Relaxed crystal structures

Ra3SrN2F2 (Cm), relaxed in r2SCAN:
{"group": "Cm", "cell": {"a": 13.655, "b": 3.998, "c": 7.011, "beta": 99.59}, "sites": [["Ra", "2a", 0, 0, 0], ["Ra", "2a", 0.2301, 0, 0.7369], ["Ra", "2a", 0.4952, 0, 0.4904], ["Sr", "2a", 0.7183, 0, 0.2326], ["N", "2a", 0.1098, 0, 0.3522], ["N", "2a", 0.6118, 0, 0.8689], ["F", "2a", 0.3331, 0, 0.1389], ["F", "2a", 0.8417, 0, 0.5468]]}

RaBa3N2F2 (Cm), relaxed in r2SCAN:
{"group": "Cm", "cell": {"a": 13.601, "b": 4.026, "c": 6.977, "beta": 99.9}, "sites": [["Ba", "2a", 0, 0, 0], ["Ba", "2a", 0.2249, 0, 0.7431], ["Ba", "2a", 0.5004, 0, 0.5036], ["Ra", "2a", 0.7293, 0, 0.2456], ["N", "2a", 0.111, 0, 0.3747], ["N", "2a", 0.6136, 0, 0.8671], ["F", "2a", 0.369, 0, 0.1105], ["F", "2a", 0.8657, 0, 0.6339]]}

Ba3CaN2F2 (Cm), relaxed in r2SCAN:
{"group": "Cm", "cell": {"a": 13.041, "b": 3.833, "c": 6.741, "beta": 99.73}, "sites": [["Ba", "2a", 0, 0, 0], ["Ba", "2a", 0.2326, 0, 0.7369], ["Ba", "2a", 0.4969, 0, 0.4872], ["Ca", "2a", 0.7156, 0, 0.2306], ["N", "2a", 0.1133, 0, 0.3477], ["N", "2a", 0.6134, 0, 0.8682], ["F", "2a", 0.3354, 0, 0.1363], ["F", "2a", 0.8411, 0, 0.5335]]}

Ra3CaN2F2 (Cm), relaxed in r2SCAN:
{"group": "Cm", "cell": {"a": 13.479, "b": 3.914, "c": 6.905, "beta": 100.15}, "sites": [["Ra", "2a", 0, 0, 0], ["Ra", "2a", 0.234, 0, 0.7438], ["Ra", "2a", 0.4933, 0, 0.4882], ["Ca", "2a", 0.7124, 0, 0.234], ["N", "2a", 0.1098, 0, 0.3504], ["N", "2a", 0.6152, 0, 0.8811], ["F", "2a", 0.3237, 0, 0.1511], ["F", "2a", 0.8339, 0, 0.5242]]}

Ra2NF (R-3m), relaxed in r2SCAN:
{"group": "R-3m", "cell": {"a": 4.128, "c": 20.624}, "sites": [["Ra", "6c", 0, 0, 0.2574], ["N", "3a", 0, 0, 0], ["F", "3b", 0, 0, 0.5]]}

Ba2NF (R-3m), relaxed in r2SCAN:
{"group": "R-3m", "cell": {"a": 3.995, "c": 19.916}, "sites": [["Ba", "6c", 0, 0, 0.2578], ["N", "3a", 0, 0, 0], ["F", "3b", 0, 0, 0.5]]}
